Relaxed structures from a DFT study of the bcc Mo(110) / 15.5 O atoms per nm² / hcp Ru(0001) junction

They can include metastable forms and reference structures, such as a clean host or a free molecule. Learned potentials proposed many of the starting structures, and made any amorphous part.

The stack (Mo69O15Ru77), relaxed in r2SCAN under constraints:
161
Lattice="8.1495 0 0 1.4341 11.8579 0 0 0 34" pbc="T T F"
Mo 1.506 0.423 6.5
Mo 4.519 1.27 6.5
Mo 7.532 2.117 6.5
Mo 2.396 2.964 6.5
Mo 5.409 3.811 6.5
Mo 8.422 4.658 6.5
Mo 3.285 5.505 6.5
Mo 6.298 6.352 6.5
Mo 1.162 7.199 6.5
Mo 4.175 8.046 6.5
Mo 7.188 8.893 6.5
Mo 2.051 9.74 6.5
Mo 5.064 10.587 6.5
Mo 8.077 11.434 6.5
Mo 0 0 8.745
Mo 3.013 0.847 8.745
Mo 6.026 1.694 8.745
Mo 0.889 2.541 8.745
Mo 3.902 3.388 8.745
Mo 6.915 4.235 8.745
Mo 1.779 5.082 8.745
Mo 4.792 5.929 8.745
Mo 7.805 6.776 8.745
Mo 2.668 7.623 8.745
Mo 5.681 8.47 8.745
Mo 8.694 9.317 8.745
Mo 3.558 10.164 8.745
Mo 6.571 11.011 8.745
Mo 1.49 0.436 10.976
Mo 4.509 1.272 10.952
Mo 7.529 2.106 10.976
Mo 2.383 2.974 10.991
Mo 5.408 3.825 10.974
Mo 8.426 4.641 10.977
Mo 3.272 5.51 11.018
Mo 6.312 6.347 10.986
Mo 4.167 8.028 10.993
Mo 7.217 8.895 10.987
Mo 2.059 9.738 11.024
Mo 5.061 10.581 10.979
Mo 8.086 11.424 10.996
Mo 1.163 7.196 11.05
Mo 2.999 0.883 13.125
Mo 5.953 1.631 13.14
Mo 4.008 3.388 13.1
Mo 6.924 4.176 13.097
Mo 5.74 8.432 13.132
Mo 6.44 11.054 13.123
Mo 8.131 0.022 13.215
Mo 0.896 2.519 13.228
Mo 7.832 6.766 13.169
Mo 3.534 10.211 13.166
Mo 1.74 5.035 13.297
Mo 4.918 5.9 13.272
Mo 2.674 7.629 13.336
Mo 8.771 9.342 13.348
O 4.202 8.713 14.434
O 3.071 6 14.637
O 7.292 8.342 14.554
O 1.641 8.391 15.037
O 0.319 1.248 15.085
O 1.622 3.661 15.076
O 8.429 6.012 15.133
O 8.564 10.696 15.111
O 3.002 1.235 15.205
O 5.738 1.286 15.205
O 4.31 3.664 15.206
O 7.034 3.695 15.184
O 5.654 6.101 15.215
O 5.86 10.721 15.174
O 3.087 10.761 15.221
Mo 4.449 9.807 16.432
Mo 4.368 0.44 16.531
Mo 1.642 0.452 16.542
Mo 7.089 0.459 16.512
Mo 2.967 2.845 16.521
Mo 5.693 2.872 16.534
Mo 8.407 2.856 16.497
Mo 1.673 5.26 16.489
Mo 4.296 5.286 16.504
Mo 7.052 5.259 16.528
Mo 8.449 7.609 16.472
Mo 1.73 9.908 16.535
Mo 7.155 9.872 16.501
Ru 3.035 7.588 16.767
Ru 5.717 7.556 16.757
Ru 0.267 1.263 18.665
Ru 2.991 1.253 18.67
Ru 5.712 1.252 18.658
Ru 1.626 3.636 18.654
Ru 4.344 3.637 18.666
Ru 7.075 3.632 18.659
Ru 3 5.977 18.733
Ru 8.447 5.992 18.685
Ru 1.651 8.367 18.726
Ru 4.394 8.389 18.746
Ru 7.121 8.377 18.716
Ru 3.066 10.737 18.677
Ru 5.775 10.73 18.666
Ru 8.481 10.745 18.66
Ru 5.725 5.981 18.751
Ru 1.689 9.955 20.845
Ru 4.411 9.951 20.845
Ru 1.627 0.466 20.864
Ru 4.347 0.463 20.865
Ru 7.063 0.464 20.862
Ru 2.995 2.83 20.863
Ru 5.714 2.831 20.868
Ru 8.432 2.835 20.87
Ru 1.651 5.195 20.872
Ru 4.365 5.196 20.857
Ru 7.088 5.199 20.867
Ru 3.03 7.584 20.894
Ru 5.743 7.581 20.892
Ru 8.461 7.581 20.852
Ru 7.127 9.953 20.853
Ru 0.271 1.258 22.972
Ru 2.988 1.258 22.971
Ru 5.704 1.257 22.971
Ru 1.643 3.63 22.974
Ru 4.358 3.63 22.97
Ru 7.075 3.63 22.972
Ru 3.013 5.999 22.979
Ru 5.732 5.999 22.984
Ru 8.447 6.003 22.986
Ru 1.672 8.378 22.969
Ru 4.389 8.378 22.977
Ru 7.11 8.376 22.969
Ru 3.048 10.743 22.974
Ru 5.765 10.746 22.974
Ru 8.482 10.744 22.966
Ru 1.626 0.467 25.087
Ru 4.343 0.467 25.087
Ru 7.059 0.467 25.087
Ru 3 2.838 25.087
Ru 5.716 2.838 25.087
Ru 8.433 2.838 25.087
Ru 1.657 5.21 25.087
Ru 4.373 5.21 25.087
Ru 7.09 5.21 25.087
Ru 3.03 7.582 25.087
Ru 5.747 7.582 25.087
Ru 8.463 7.582 25.087
Ru 1.687 9.953 25.087
Ru 4.403 9.953 25.087
Ru 7.12 9.953 25.087
Ru 0.271 1.26 27.208
Ru 2.987 1.26 27.208
Ru 5.704 1.26 27.208
Ru 1.644 3.632 27.208
Ru 4.361 3.632 27.208
Ru 7.077 3.632 27.208
Ru 3.018 6.003 27.208
Ru 5.734 6.003 27.208
Ru 8.451 6.003 27.208
Ru 1.674 8.375 27.208
Ru 4.391 8.375 27.208
Ru 7.107 8.375 27.208
Ru 3.048 10.747 27.208
Ru 5.764 10.747 27.208
Ru 8.481 10.747 27.208

The stack (Mo69O15Ru76), relaxed in r2SCAN under constraints:
160
Lattice="8.1495 0 0 1.4341 11.8579 0 0 0 34" pbc="T T F"
Mo 1.506 0.423 6.5
Mo 4.519 1.27 6.5
Mo 7.532 2.117 6.5
Mo 2.396 2.964 6.5
Mo 5.409 3.811 6.5
Mo 8.422 4.658 6.5
Mo 3.285 5.505 6.5
Mo 6.298 6.352 6.5
Mo 1.162 7.199 6.5
Mo 4.175 8.046 6.5
Mo 7.188 8.893 6.5
Mo 2.051 9.74 6.5
Mo 5.064 10.587 6.5
Mo 8.077 11.434 6.5
Mo 0 0 8.745
Mo 3.013 0.847 8.745
Mo 6.026 1.694 8.745
Mo 0.889 2.541 8.745
Mo 3.902 3.388 8.745
Mo 6.915 4.235 8.745
Mo 1.779 5.082 8.745
Mo 4.792 5.929 8.745
Mo 7.805 6.776 8.745
Mo 2.668 7.623 8.745
Mo 5.681 8.47 8.745
Mo 8.694 9.317 8.745
Mo 3.558 10.164 8.745
Mo 6.571 11.011 8.745
Mo 1.513 0.41 10.977
Mo 4.506 1.294 10.992
Mo 7.533 2.115 10.954
Mo 2.397 2.949 10.959
Mo 5.383 3.838 11.022
Mo 8.424 4.665 10.975
Mo 3.288 5.498 11.047
Mo 6.273 6.346 10.981
Mo 1.172 7.222 11.011
Mo 7.183 8.887 10.99
Mo 2.066 9.74 11.005
Mo 5.067 10.599 10.976
Mo 8.076 11.418 10.961
Mo 4.189 8.036 11.054
Mo 6.088 1.718 13.111
Mo 0.887 2.494 13.095
Mo 7.029 4.207 13.127
Mo 1.788 5.037 13.143
Mo 7.688 6.751 13.146
Mo 6.558 11.059 13.094
Mo 9.465 11.839 13.101
Mo 2.981 0.872 13.222
Mo 5.665 8.485 13.205
Mo 3.612 10.205 13.24
Mo 3.904 3.423 13.337
Mo 2.724 7.621 13.288
Mo 8.577 9.353 13.277
Mo 4.783 5.966 13.537
O 1.157 6.571 14.408
O 2.281 9.247 14.546
O 6.373 6.934 14.8
O 3.558 2.051 15.047
O 4.84 4.409 14.975
O 3.593 6.82 15.057
O 3.695 11.51 15.063
O 0.82 2.096 15.174
O 6.239 2.074 15.186
O 2.171 4.423 15.181
O 7.531 4.462 15.181
O 7.819 9.121 15.201
O 4.976 9.151 15.16
O 6.382 11.496 15.185
O 9.114 11.546 15.182
Mo 2.141 6.078 16.42
Mo 7.616 6.068 16.45
Mo 2.299 10.647 16.445
Mo 2.191 1.272 16.475
Mo 4.891 1.261 16.499
Mo 7.615 1.274 16.508
Mo 0.791 3.666 16.505
Mo 3.542 3.693 16.515
Mo 6.178 3.7 16.511
Mo 3.586 8.312 16.485
Mo 6.343 8.337 16.497
Mo 4.995 10.722 16.51
Mo 7.736 10.709 16.517
Ru 9.028 8.354 16.737
Ru 0.83 2.038 18.624
Ru 3.531 2.036 18.639
Ru 6.252 2.04 18.637
Ru 2.201 4.425 18.633
Ru 7.603 4.423 18.644
Ru 6.257 6.748 18.622
Ru 3.601 6.753 18.63
Ru 4.951 9.128 18.642
Ru 3.606 11.538 18.621
Ru 6.331 11.528 18.645
Ru 9.064 11.524 18.643
Ru 4.9 4.435 18.683
Ru 0.858 6.746 18.675
Ru 2.262 9.165 18.687
Ru 7.66 9.165 18.702
Ru 2.184 1.249 20.828
Ru 4.898 1.247 20.827
Ru 7.615 1.251 20.835
Ru 0.831 3.613 20.812
Ru 3.557 3.613 20.825
Ru 6.263 3.614 20.821
Ru 2.215 6 20.8
Ru 4.924 5.991 20.847
Ru 7.637 5.999 20.808
Ru 3.584 8.346 20.797
Ru 6.307 8.346 20.8
Ru 9.026 8.357 20.849
Ru 2.256 10.734 20.825
Ru 4.964 10.735 20.816
Ru 7.681 10.735 20.818
Ru 0.828 2.045 22.931
Ru 3.541 2.043 22.931
Ru 6.26 2.042 22.932
Ru 2.196 4.417 22.919
Ru 4.915 4.411 22.935
Ru 7.633 4.416 22.92
Ru 0.855 6.777 22.928
Ru 3.572 6.785 22.938
Ru 6.287 6.783 22.936
Ru 2.234 9.155 22.929
Ru 4.948 9.155 22.914
Ru 7.66 9.156 22.93
Ru 3.605 11.525 22.927
Ru 6.321 11.522 22.926
Ru 9.04 11.528 22.935
Ru 2.183 1.249 25.042
Ru 4.899 1.249 25.042
Ru 7.616 1.249 25.042
Ru 0.839 3.62 25.042
Ru 3.556 3.62 25.042
Ru 6.272 3.62 25.042
Ru 2.213 5.992 25.042
Ru 4.929 5.992 25.042
Ru 7.646 5.992 25.042
Ru 3.586 8.363 25.042
Ru 6.303 8.363 25.042
Ru 9.019 8.363 25.042
Ru 2.243 10.735 25.042
Ru 4.96 10.735 25.042
Ru 7.676 10.735 25.042
Ru 0.827 2.042 27.163
Ru 3.543 2.042 27.163
Ru 6.26 2.042 27.163
Ru 2.2 4.414 27.163
Ru 4.917 4.414 27.163
Ru 7.633 4.414 27.163
Ru 0.857 6.785 27.163
Ru 3.574 6.785 27.163
Ru 6.29 6.785 27.163
Ru 2.231 9.157 27.163
Ru 4.947 9.157 27.163
Ru 7.664 9.157 27.163
Ru 3.604 11.528 27.163
Ru 6.321 11.528 27.163
Ru 9.037 11.528 27.163

The stack (Mo69O15Ru76), relaxed in r2SCAN under constraints:
160
Lattice="8.1495 0 0 1.4341 11.8579 0 0 0 34" pbc="T T F"
Mo 1.506 0.423 6.5
Mo 4.519 1.27 6.5
Mo 7.532 2.117 6.5
Mo 2.396 2.964 6.5
Mo 5.409 3.811 6.5
Mo 8.422 4.658 6.5
Mo 3.285 5.505 6.5
Mo 6.298 6.352 6.5
Mo 1.162 7.199 6.5
Mo 4.175 8.046 6.5
Mo 7.188 8.893 6.5
Mo 2.051 9.74 6.5
Mo 5.064 10.587 6.5
Mo 8.077 11.434 6.5
Mo 0 0 8.745
Mo 3.013 0.847 8.745
Mo 6.026 1.694 8.745
Mo 0.889 2.541 8.745
Mo 3.902 3.388 8.745
Mo 6.915 4.235 8.745
Mo 1.779 5.082 8.745
Mo 4.792 5.929 8.745
Mo 7.805 6.776 8.745
Mo 2.668 7.623 8.745
Mo 5.681 8.47 8.745
Mo 8.694 9.317 8.745
Mo 3.558 10.164 8.745
Mo 6.571 11.011 8.745
Mo 4.51 1.269 10.947
Mo 1.491 0.431 10.982
Mo 7.532 2.106 10.967
Mo 2.381 2.98 10.991
Mo 5.408 3.821 10.965
Mo 8.428 4.645 10.97
Mo 3.269 5.52 11.028
Mo 6.306 6.348 10.986
Mo 4.162 8.031 10.99
Mo 7.215 8.899 10.991
Mo 2.063 9.73 11.038
Mo 5.061 10.578 10.979
Mo 8.085 11.423 10.995
Mo 1.166 7.197 11.058
Mo 3.004 0.886 13.11
Mo 5.954 1.631 13.125
Mo 4.001 3.399 13.096
Mo 6.932 4.173 13.081
Mo 5.683 8.428 13.137
Mo 6.434 11.056 13.13
Mo 8.127 0.023 13.212
Mo 0.884 2.533 13.215
Mo 4.921 5.895 13.237
Mo 7.824 6.766 13.153
Mo 3.549 10.192 13.187
Mo 1.764 5.063 13.329
Mo 2.683 7.637 13.437
Mo 8.792 9.34 13.355
O 7.264 8.339 14.48
O 4.208 8.694 14.53
O 2.939 6.044 14.824
O 1.596 8.415 15.047
O 0.3 1.278 15.064
O 1.59 3.692 15.057
O 8.363 6.045 15.124
O 8.546 10.714 15.092
O 2.973 1.275 15.181
O 5.713 1.321 15.188
O 4.275 3.718 15.187
O 7.002 3.732 15.166
O 5.606 6.136 15.197
O 5.84 10.744 15.169
O 3.066 10.786 15.202
Mo 4.414 9.841 16.446
Mo 1.616 0.482 16.515
Mo 4.338 0.476 16.504
Mo 7.071 0.483 16.483
Mo 2.935 2.892 16.498
Mo 5.653 2.917 16.506
Mo 8.382 2.901 16.47
Mo 1.62 5.332 16.472
Mo 7.004 5.291 16.504
Mo 4.243 5.358 16.492
Mo 8.402 7.65 16.452
Mo 1.734 9.899 16.522
Mo 7.14 9.927 16.524
Ru 5.66 7.626 16.67
Ru 0.239 1.308 18.631
Ru 2.959 1.289 18.638
Ru 5.681 1.288 18.625
Ru 1.592 3.675 18.623
Ru 4.308 3.678 18.63
Ru 7.038 3.668 18.626
Ru 8.417 6.035 18.638
Ru 1.659 8.354 18.649
Ru 3.039 10.762 18.645
Ru 5.747 10.778 18.64
Ru 8.465 10.787 18.631
Ru 5.671 6.035 18.683
Ru 2.957 6.059 18.683
Ru 4.313 8.4 18.682
Ru 7.08 8.411 18.668
Ru 1.598 0.502 20.819
Ru 4.318 0.498 20.825
Ru 7.032 0.497 20.824
Ru 2.965 2.87 20.823
Ru 5.681 2.871 20.829
Ru 8.402 2.873 20.83
Ru 1.626 5.235 20.832
Ru 4.329 5.237 20.815
Ru 7.051 5.238 20.813
Ru 2.998 7.617 20.84
Ru 5.705 7.622 20.843
Ru 8.433 7.624 20.809
Ru 1.658 9.976 20.801
Ru 4.383 9.972 20.797
Ru 7.102 9.981 20.805
Ru 0.24 1.292 22.929
Ru 2.957 1.292 22.929
Ru 5.673 1.293 22.929
Ru 1.61 3.667 22.933
Ru 4.33 3.668 22.928
Ru 7.043 3.669 22.929
Ru 2.983 6.035 22.941
Ru 5.702 6.036 22.927
Ru 8.415 6.039 22.926
Ru 1.641 8.412 22.928
Ru 4.358 8.412 22.939
Ru 7.077 8.408 22.929
Ru 3.018 10.779 22.915
Ru 5.731 10.78 22.929
Ru 8.452 10.778 22.925
Ru 1.595 0.502 25.041
Ru 4.312 0.502 25.041
Ru 7.028 0.502 25.041
Ru 2.969 2.874 25.041
Ru 5.685 2.874 25.041
Ru 8.402 2.874 25.041
Ru 1.626 5.246 25.041
Ru 4.342 5.246 25.041
Ru 7.059 5.246 25.041
Ru 2.999 7.617 25.041
Ru 5.715 7.617 25.041
Ru 8.432 7.617 25.041
Ru 1.656 9.989 25.041
Ru 4.372 9.989 25.041
Ru 7.089 9.989 25.041
Ru 0.24 1.296 27.163
Ru 2.956 1.296 27.163
Ru 5.673 1.296 27.163
Ru 1.613 3.668 27.163
Ru 4.33 3.668 27.163
Ru 7.046 3.668 27.163
Ru 2.986 6.039 27.163
Ru 5.703 6.039 27.163
Ru 8.419 6.039 27.163
Ru 1.643 8.411 27.163
Ru 4.36 8.411 27.163
Ru 7.076 8.411 27.163
Ru 3.017 10.782 27.163
Ru 5.733 10.782 27.163
Ru 8.45 10.782 27.163

The stack (Mo69O15Ru75), relaxed in r2SCAN under constraints:
159
Lattice="8.1495 0 0 1.4341 11.8579 0 0 0 34" pbc="T T F"
Mo 1.506 0.423 6.5
Mo 4.519 1.27 6.5
Mo 7.532 2.117 6.5
Mo 2.396 2.964 6.5
Mo 5.409 3.811 6.5
Mo 8.422 4.658 6.5
Mo 3.285 5.505 6.5
Mo 6.298 6.352 6.5
Mo 1.162 7.199 6.5
Mo 4.175 8.046 6.5
Mo 7.188 8.893 6.5
Mo 2.051 9.74 6.5
Mo 5.064 10.587 6.5
Mo 8.077 11.434 6.5
Mo 0 0 8.745
Mo 3.013 0.847 8.745
Mo 6.026 1.694 8.745
Mo 0.889 2.541 8.745
Mo 3.902 3.388 8.745
Mo 6.915 4.235 8.745
Mo 1.779 5.082 8.745
Mo 4.792 5.929 8.745
Mo 7.805 6.776 8.745
Mo 2.668 7.623 8.745
Mo 5.681 8.47 8.745
Mo 8.694 9.317 8.745
Mo 3.558 10.164 8.745
Mo 6.571 11.011 8.745
Mo 8.068 11.431 10.939
Mo 1.501 0.412 10.954
Mo 4.499 1.298 10.999
Mo 7.523 2.136 10.966
Mo 2.403 2.956 10.998
Mo 5.383 3.828 11.022
Mo 8.439 4.658 10.967
Mo 6.294 6.325 10.972
Mo 1.191 7.201 10.99
Mo 4.188 8.035 11.047
Mo 7.184 8.874 10.968
Mo 2.062 9.72 10.984
Mo 5.049 10.595 10.99
Mo 3.288 5.5 11.081
Mo 6.115 1.69 13.091
Mo 0.888 2.489 13.07
Mo 7.773 6.727 13.13
Mo 8.575 9.345 13.103
Mo 6.588 11.045 13.092
Mo 9.529 11.797 13.088
Mo 1.771 5.08 13.19
Mo 5.709 8.489 13.175
Mo 3.53 10.161 13.221
Mo 3.007 0.862 13.263
Mo 6.969 4.186 13.258
Mo 4.88 5.986 13.421
Mo 2.77 7.633 13.357
Mo 3.805 3.418 13.461
O 5.315 4.371 14.615
O 1.124 6.646 14.604
O 6.492 6.928 14.742
O 3.74 1.911 14.937
O 2.529 4.326 15.029
O 3.785 6.704 15.028
O 2.611 9.041 15.034
O 3.894 11.447 14.998
O 1.024 2.048 15.128
O 8.049 9.118 15.149
O 6.585 11.482 15.147
O 6.415 2.061 15.166
O 7.804 4.371 15.198
O 5.24 9.132 15.152
O 9.321 11.534 15.16
Mo 2.407 1.25 16.435
Mo 1.131 3.616 16.448
Mo 7.914 5.992 16.414
Mo 1.212 8.217 16.432
Mo 6.594 8.281 16.433
Mo 2.535 10.683 16.444
Mo 5.056 1.263 16.464
Mo 7.81 1.276 16.464
Mo 6.345 3.691 16.5
Mo 2.624 5.808 16.498
Mo 3.924 8.214 16.485
Mo 5.218 10.693 16.471
Mo 7.954 10.7 16.474
Ru 6.486 6.714 18.524
Ru 1.061 2.012 18.589
Ru 3.756 2.045 18.585
Ru 6.468 2.004 18.598
Ru 2.463 4.357 18.643
Ru 5.09 4.391 18.594
Ru 7.853 4.384 18.568
Ru 1.105 6.722 18.579
Ru 3.822 6.7 18.64
Ru 2.489 9.113 18.576
Ru 5.203 9.094 18.608
Ru 7.93 9.101 18.569
Ru 3.839 11.489 18.592
Ru 6.564 11.478 18.594
Ru 9.291 11.489 18.584
Ru 6.489 3.587 20.736
Ru 7.875 5.954 20.736
Ru 6.558 8.299 20.737
Ru 2.426 1.203 20.767
Ru 5.123 1.205 20.753
Ru 7.845 1.202 20.768
Ru 1.067 3.582 20.757
Ru 3.801 3.57 20.789
Ru 2.448 5.94 20.765
Ru 5.18 5.932 20.772
Ru 1.119 8.309 20.755
Ru 3.824 8.313 20.762
Ru 2.485 10.687 20.776
Ru 5.201 10.69 20.766
Ru 7.923 10.682 20.767
Ru 1.062 1.998 22.867
Ru 3.78 1.992 22.88
Ru 6.498 2 22.864
Ru 2.433 4.365 22.872
Ru 5.156 4.367 22.881
Ru 7.869 4.368 22.864
Ru 1.091 6.733 22.872
Ru 3.816 6.741 22.867
Ru 6.53 6.736 22.87
Ru 2.471 9.105 22.874
Ru 5.192 9.109 22.861
Ru 7.904 9.106 22.867
Ru 3.843 11.48 22.873
Ru 6.562 11.482 22.869
Ru 9.274 11.481 22.875
Ru 2.422 1.202 24.983
Ru 5.139 1.202 24.983
Ru 7.855 1.202 24.983
Ru 1.079 3.573 24.983
Ru 3.796 3.573 24.983
Ru 6.512 3.573 24.983
Ru 2.452 5.945 24.983
Ru 5.169 5.945 24.983
Ru 7.885 5.945 24.983
Ru 1.109 8.316 24.983
Ru 3.826 8.316 24.983
Ru 6.542 8.316 24.983
Ru 2.483 10.688 24.983
Ru 5.199 10.688 24.983
Ru 7.916 10.688 24.983
Ru 1.067 1.995 27.104
Ru 3.783 1.995 27.104
Ru 6.5 1.995 27.104
Ru 2.44 4.367 27.104
Ru 5.156 4.367 27.104
Ru 7.873 4.367 27.104
Ru 1.097 6.738 27.104
Ru 3.813 6.738 27.104
Ru 6.53 6.738 27.104
Ru 2.47 9.11 27.104
Ru 5.187 9.11 27.104
Ru 7.903 9.11 27.104
Ru 3.844 11.482 27.104
Ru 6.56 11.482 27.104
Ru 9.277 11.482 27.104

The stack (Mo69O15Ru75), relaxed in r2SCAN under constraints:
159
Lattice="8.1495 0 0 1.4341 11.8579 0 0 0 34" pbc="T T F"
Mo 1.506 0.423 6.5
Mo 4.519 1.27 6.5
Mo 7.532 2.117 6.5
Mo 2.396 2.964 6.5
Mo 5.409 3.811 6.5
Mo 8.422 4.658 6.5
Mo 3.285 5.505 6.5
Mo 6.298 6.352 6.5
Mo 1.162 7.199 6.5
Mo 4.175 8.046 6.5
Mo 7.188 8.893 6.5
Mo 2.051 9.74 6.5
Mo 5.064 10.587 6.5
Mo 8.077 11.434 6.5
Mo 0 0 8.745
Mo 3.013 0.847 8.745
Mo 6.026 1.694 8.745
Mo 0.889 2.541 8.745
Mo 3.902 3.388 8.745
Mo 6.915 4.235 8.745
Mo 1.779 5.082 8.745
Mo 4.792 5.929 8.745
Mo 7.805 6.776 8.745
Mo 2.668 7.623 8.745
Mo 5.681 8.47 8.745
Mo 8.694 9.317 8.745
Mo 3.558 10.164 8.745
Mo 6.571 11.011 8.745
Mo 1.519 0.404 11
Mo 4.515 1.291 10.96
Mo 7.538 2.096 10.955
Mo 2.402 2.952 10.957
Mo 5.397 3.839 11.004
Mo 8.418 4.674 10.966
Mo 3.294 5.488 10.996
Mo 6.282 6.35 10.998
Mo 1.167 7.217 10.987
Mo 7.176 8.875 10.99
Mo 2.054 9.762 11.03
Mo 5.057 10.607 10.989
Mo 8.083 11.414 10.98
Mo 4.177 8.039 11.052
Mo 6.063 1.716 13.07
Mo 0.849 2.481 13.064
Mo 7.029 4.23 13.105
Mo 1.789 5.037 13.068
Mo 6.545 11.059 13.086
Mo 3.032 0.86 13.241
Mo 2.672 7.605 13.184
Mo 5.669 8.487 13.168
Mo 8.592 9.304 13.24
Mo 3.906 3.402 13.275
Mo 7.841 6.773 13.251
Mo 3.606 10.176 13.32
Mo 9.449 11.836 13.31
Mo 4.691 5.962 13.46
O 2.165 9.077 14.591
O 6.213 7.006 14.676
O 4.733 4.429 14.919
O 3.615 11.662 14.85
O 3.448 2.11 14.989
O 3.465 6.833 14.999
O 4.808 9.276 15.028
O 0.715 2.161 15.14
O 2.013 4.529 15.12
O 7.416 4.53 15.147
O 6.145 2.109 15.154
O 8.825 6.872 15.163
O 7.633 9.268 15.183
O 6.26 11.565 15.163
O 9.02 11.588 15.222
Mo 2.057 1.314 16.437
Mo 3.402 3.738 16.43
Mo 2.133 6.098 16.45
Mo 3.452 8.421 16.393
Mo 6.149 8.437 16.416
Mo 4.787 10.824 16.442
Mo 4.77 1.331 16.465
Mo 7.523 1.322 16.491
Mo 0.664 3.746 16.455
Mo 6.052 3.752 16.458
Mo 7.405 6.128 16.457
Mo 8.965 8.476 16.503
Mo 7.637 10.829 16.515
Ru 0.69 2.157 18.603
Ru 3.392 2.164 18.587
Ru 6.114 2.157 18.596
Ru 2.052 4.523 18.585
Ru 7.459 4.549 18.591
Ru 4.742 4.577 18.59
Ru 3.468 6.895 18.582
Ru 6.108 6.899 18.604
Ru 8.843 6.882 18.569
Ru 4.794 9.266 18.588
Ru 7.52 9.268 18.6
Ru 2.107 9.354 18.56
Ru 3.424 11.639 18.593
Ru 6.167 11.628 18.59
Ru 8.909 11.637 18.665
Ru 2.068 6.122 20.745
Ru 3.419 8.473 20.728
Ru 8.892 8.482 20.737
Ru 2.043 1.359 20.761
Ru 4.751 1.365 20.762
Ru 7.465 1.366 20.774
Ru 0.685 3.744 20.763
Ru 3.414 3.74 20.758
Ru 6.109 3.744 20.757
Ru 4.776 6.113 20.782
Ru 7.488 6.122 20.758
Ru 6.156 8.472 20.752
Ru 2.098 10.855 20.793
Ru 4.801 10.86 20.752
Ru 7.531 10.857 20.765
Ru 0.68 2.166 22.869
Ru 3.391 2.163 22.87
Ru 6.109 2.165 22.874
Ru 2.049 4.535 22.863
Ru 4.764 4.532 22.877
Ru 7.483 4.532 22.866
Ru 3.421 6.911 22.875
Ru 6.141 6.908 22.879
Ru 8.857 6.903 22.867
Ru 2.082 9.27 22.873
Ru 4.797 9.274 22.855
Ru 7.512 9.27 22.862
Ru 3.457 11.647 22.88
Ru 6.169 11.644 22.871
Ru 8.886 11.648 22.881
Ru 2.033 1.368 24.983
Ru 4.749 1.368 24.983
Ru 7.466 1.368 24.983
Ru 0.69 3.74 24.983
Ru 3.406 3.74 24.983
Ru 6.123 3.74 24.983
Ru 2.063 6.112 24.983
Ru 4.78 6.112 24.983
Ru 7.496 6.112 24.983
Ru 3.437 8.483 24.983
Ru 6.153 8.483 24.983
Ru 8.87 8.483 24.983
Ru 2.093 10.855 24.983
Ru 4.81 10.855 24.983
Ru 7.527 10.855 24.983
Ru 0.677 2.162 27.105
Ru 3.394 2.162 27.105
Ru 6.11 2.162 27.105
Ru 2.051 4.533 27.105
Ru 4.767 4.533 27.105
Ru 7.484 4.533 27.105
Ru 3.424 6.905 27.105
Ru 6.141 6.905 27.105
Ru 8.857 6.905 27.105
Ru 2.081 9.277 27.105
Ru 4.798 9.277 27.105
Ru 7.514 9.277 27.105
Ru 3.454 11.648 27.105
Ru 6.171 11.648 27.105
Ru 8.887 11.648 27.105
